Relaxed structures: Cmcm HfSi2(010) on R-3c LaAlO3(01-12)

2 cells of HfSi2(010) on 1 of LaAlO3(01-12), with [10-1] along [01-1-1]; the film is strained by +3.9% and +3.5% in the plane and −2.6% along its normal. The learned potential PET-MAD placed the film on the substrate, for up to three pairs of terminations. DFT then relaxed up to 6 Å on each side of the interface, with the rest of the substrate held and the rest of the film rigid, and the same atoms of each slab alone.

The interface (10 Al, 8 Hf, 10 La, 30 O and 16 Si atoms), relaxed in r2SCAN+rVV10:
74
Lattice="5.3394 0 0 0 5.3496 0 0 0 46.08" pbc="T T F"
O 5.307 0.325 6.502
La 5.307 2.429 6.775
O 1.272 3.896 8.295
O 3.967 3.921 8.286
Al 5.299 5.266 8.295
O 1.316 1.389 8.536
O 3.975 1.41 8.539
Al 2.634 2.71 8.619
La 2.624 0.03 10.235
O 5.309 5.194 10.266
La 5.296 2.684 10.36
O 2.642 2.849 10.388
O 3.899 1.262 12.108
O 1.229 1.413 12.108
Al 5.309 0 12.214
Al 2.639 2.675 12.214
O 4.049 3.937 12.32
O 1.38 4.087 12.32
La 2.644 0 14.104
O 5.314 0.15 14.104
O 2.644 2.524 14.104
La 5.314 2.675 14.104
O 1.239 3.937 15.887
O 3.909 4.087 15.887
Al 5.319 0 15.993
Al 2.649 2.675 15.993
O 1.39 1.262 16.099
O 4.06 1.413 16.099
La 2.654 0 17.883
La 5.324 2.675 17.883
O 2.654 2.825 17.883
O 5.324 5.199 17.883
O 3.919 1.262 19.666
O 1.249 1.413 19.666
Al 2.66 2.681 19.749
Al 5.328 5.345 19.777
O 4.07 3.941 19.863
O 1.399 4.093 19.879
O 2.662 2.554 21.61
La 0 2.669 21.61
O 5.324 0.111 21.7
La 2.67 5.34 21.76
Al 2.666 2.659 23.398
O 1.314 3.955 23.494
O 4.001 3.969 23.502
Al 5.334 0.017 23.638
O 1.329 1.392 23.612
O 4.017 1.407 23.612
La 5.336 2.69 25.171
O 5.335 5.295 25.572
Hf 5.333 5.333 27.537
Hf 2.664 2.65 27.932
Si 2.664 5.327 28.155
Si 5.334 2.656 28.267
Si 4 1.311 29.89
Si 1.335 4.013 29.887
Hf 1.312 1.318 30.617
Hf 4.024 4.009 30.617
Si 2.668 2.667 32.68
Si 5.338 2.661 32.695
Si 2.668 5.336 32.695
Si 5.338 5.342 32.68
Hf 4 1.328 34.758
Hf 1.33 4.003 34.758
Si 1.331 1.328 35.469
Si 4.001 4.003 35.469
Si 2.662 2.66 37.026
Si 5.331 5.335 37.026
Hf 5.33 2.659 37.614
Hf 2.66 5.334 37.614
Si 1.325 1.326 39.717
Si 4.003 1.321 39.71
Si 1.333 3.996 39.71
Si 3.994 4.001 39.717

The strained slab of Cmcm HfSi2(010) alone (8 Hf and 16 Si atoms), relaxed in r2SCAN+rVV10:
24
Lattice="5.3394 0 0 0 5.3496 0 0 0 25.6" pbc="T T F"
Si 5.338 2.688 6.178
Hf 5.338 0.013 6.766
Hf 2.668 2.687 6.768
Si 2.668 0.012 7.368
Si 4.092 1.439 8.727
Si 1.243 3.935 8.726
Hf 1.386 1.297 9.587
Hf 3.95 4.077 9.587
Si 5.337 0.015 11.644
Si 2.667 2.69 11.644
Si 2.668 0.009 11.659
Si 5.337 2.684 11.659
Hf 3.999 1.351 13.721
Hf 1.329 4.026 13.721
Si 1.33 1.351 14.432
Si 4 4.026 14.432
Si 5.33 0.008 15.989
Si 2.661 2.683 15.989
Hf 2.659 0.007 16.577
Hf 5.329 2.682 16.577
Si 1.324 1.349 18.68
Si 4.002 1.344 18.674
Si 1.332 4.019 18.674
Si 3.993 4.024 18.68

The interface (10 Al, 8 Hf, 10 La, 30 O and 16 Si atoms), relaxed in r2SCAN+rVV10:
74
Lattice="5.3394 0 0 0 5.3496 0 0 0 48" pbc="T T F"
O 5.307 0.325 7.196
La 5.307 2.429 7.468
O 1.272 3.896 8.988
O 3.967 3.921 8.979
Al 5.299 5.266 8.988
O 1.316 1.389 9.229
O 3.975 1.41 9.232
Al 2.634 2.71 9.313
La 2.624 0.03 10.928
O 5.309 5.194 10.96
La 5.296 2.684 11.053
O 2.642 2.849 11.081
O 3.899 1.262 12.801
O 1.229 1.413 12.801
Al 5.309 0 12.907
Al 2.639 2.675 12.907
O 4.049 3.937 13.014
O 1.38 4.087 13.014
La 2.644 0 14.797
O 5.314 0.15 14.797
O 2.644 2.524 14.797
La 5.314 2.675 14.797
O 1.239 3.937 16.58
O 3.909 4.087 16.58
Al 5.319 0 16.686
Al 2.649 2.675 16.686
O 1.39 1.262 16.793
O 4.06 1.413 16.793
La 2.654 0 18.576
La 5.324 2.675 18.576
O 2.654 2.825 18.576
O 5.324 5.199 18.576
O 3.919 1.262 20.359
O 1.249 1.413 20.359
Al 2.66 2.68 20.443
Al 5.328 5.346 20.47
O 4.068 3.942 20.557
O 1.4 4.094 20.572
O 2.661 2.55 22.302
La -0.001 2.669 22.309
O 5.324 0.113 22.392
La 2.669 5.338 22.45
Al 2.665 2.658 24.09
O 1.309 3.949 24.183
O 4 3.964 24.187
Al 5.333 0.015 24.32
O 1.325 1.396 24.31
O 4.021 1.415 24.309
La 5.335 2.688 25.882
O 5.333 5.267 26.211
Si 5.328 5.295 27.905
Si 2.659 2.61 28.197
Hf 2.658 5.279 28.974
Hf 5.327 2.602 29.075
Si 1.335 1.247 31.056
Si 3.979 1.249 31.058
Si 1.339 3.957 31.057
Si 3.978 3.959 31.056
Hf 2.658 2.603 33.154
Hf 5.327 5.278 33.154
Si 5.328 2.603 33.866
Si 2.659 5.278 33.866
Si 3.996 1.264 35.385
Si 1.326 3.939 35.385
Hf 1.326 1.265 36.102
Hf 3.996 3.94 36.102
Si 2.662 2.606 38.188
Si 5.328 2.602 38.195
Si 2.659 5.277 38.195
Si 5.331 5.281 38.188
Hf 3.993 1.263 40.232
Hf 1.324 3.938 40.232
Si 1.324 1.263 40.851
Si 3.994 3.938 40.851

The strained slab of Cmcm HfSi2(010) alone (8 Hf and 16 Si atoms), relaxed in r2SCAN+rVV10:
24
Lattice="5.3394 0 0 0 5.3496 0 0 0 25.6" pbc="T T F"
Si 2.654 2.597 6.704
Si 5.324 5.272 6.704
Hf 5.324 2.597 7.185
Hf 2.655 5.272 7.185
Si 1.32 1.26 9.241
Si 3.989 1.26 9.241
Si 1.32 3.935 9.241
Si 3.99 3.935 9.241
Hf 2.654 2.598 11.326
Hf 5.324 5.272 11.326
Si 5.325 2.598 12.037
Si 2.655 5.272 12.037
Si 3.993 1.258 13.556
Si 1.323 3.933 13.556
Hf 1.323 1.26 14.273
Hf 3.993 3.935 14.273
Si 2.659 2.601 16.36
Si 5.325 2.597 16.366
Si 2.655 5.272 16.366
Si 5.328 5.276 16.36
Hf 3.99 1.258 18.403
Hf 1.321 3.932 18.403
Si 1.321 1.258 19.022
Si 3.991 3.933 19.022

The interface (10 Al, 8 Hf, 10 La, 30 O and 16 Si atoms), relaxed in r2SCAN+rVV10:
74
Lattice="5.3394 0 0 0 5.3496 0 0 0 46.08" pbc="T T F"
O 5.307 0.325 6.63
La 5.307 2.429 6.902
O 1.272 3.896 8.422
O 3.967 3.921 8.413
Al 5.299 5.266 8.422
O 1.316 1.389 8.663
O 3.975 1.41 8.666
Al 2.634 2.71 8.747
La 2.624 0.03 10.362
O 5.309 5.194 10.393
La 5.296 2.684 10.487
O 2.642 2.849 10.515
O 3.899 1.262 12.235
O 1.229 1.413 12.235
Al 5.309 0 12.341
Al 2.639 2.675 12.341
O 4.049 3.937 12.448
O 1.38 4.087 12.448
La 2.644 0 14.231
O 5.314 0.15 14.231
O 2.644 2.524 14.231
La 5.314 2.675 14.231
O 1.239 3.937 16.014
O 3.909 4.087 16.014
Al 5.319 0 16.12
Al 2.649 2.675 16.12
O 1.39 1.262 16.227
O 4.06 1.413 16.227
La 2.654 0 18.01
La 5.324 2.675 18.01
O 2.654 2.825 18.01
O 5.324 5.199 18.01
O 3.919 1.262 19.793
O 1.249 1.413 19.793
Al 5.33 0.001 19.903
Al 2.658 2.677 19.879
O 4.066 3.946 20.01
O 1.4 4.096 20.011
O 2.644 2.526 21.735
O 0.004 0.137 21.827
La 0.001 2.676 21.763
La 2.665 5.338 21.874
Al 2.675 2.664 23.517
O 1.309 3.948 23.627
O 3.987 3.981 23.569
Al 5.324 0.019 23.718
O 1.34 1.405 23.801
O 4.048 1.453 23.768
La 0.044 2.695 25.401
O 5.265 5.192 25.564
Si 4.584 0.067 27.041
Si 2.968 1.622 27.792
Si 3.057 3.969 27.976
Si 0.652 1.469 28.224
Hf 2.047 0.062 30.05
Hf 4.54 2.72 30.057
Si 4.684 0.046 30.602
Si 1.899 2.739 30.692
Si 3.296 1.377 32.214
Si 0.602 4.08 32.254
Hf 0.614 1.393 32.924
Hf 3.284 4.067 32.924
Si 1.949 0.054 34.985
Si 4.619 0.059 35
Si 1.949 2.734 35
Si 4.619 2.728 34.985
Hf 3.281 1.395 37.038
Hf 0.612 4.07 37.038
Si 0.612 1.393 37.785
Si 3.282 4.068 37.785
Si 1.948 0.054 39.567
Si 4.618 2.729 39.567
Hf 4.616 0.056 39.724
Hf 1.946 2.73 39.724

The strained slab of Cmcm HfSi2(010) alone (8 Hf and 16 Si atoms), relaxed in r2SCAN+rVV10:
24
Lattice="5.3394 0 0 0 5.3496 0 0 0 25.6" pbc="T T F"
Si 2.73 2.059 6.837
Si 0.359 5.04 6.837
Si 0.351 2.069 6.861
Si 2.737 5.033 6.859
Hf 4.213 3.551 8.753
Hf 1.545 0.876 9.104
Si 4.214 0.876 9.545
Si 1.544 3.551 9.548
Si 2.895 2.229 11.177
Si 0.193 4.874 11.177
Hf 0.209 2.214 11.878
Hf 2.878 4.889 11.878
Si 1.544 0.875 13.938
Si 4.213 3.55 13.938
Si 4.214 0.881 13.953
Si 1.544 3.556 13.953
Hf 2.876 2.216 15.991
Hf 0.206 4.891 15.991
Si 0.207 2.214 16.738
Si 2.877 4.889 16.738
Si 1.543 0.876 18.52
Si 4.212 3.551 18.52
Hf 4.211 0.877 18.677
Hf 1.541 3.552 18.677
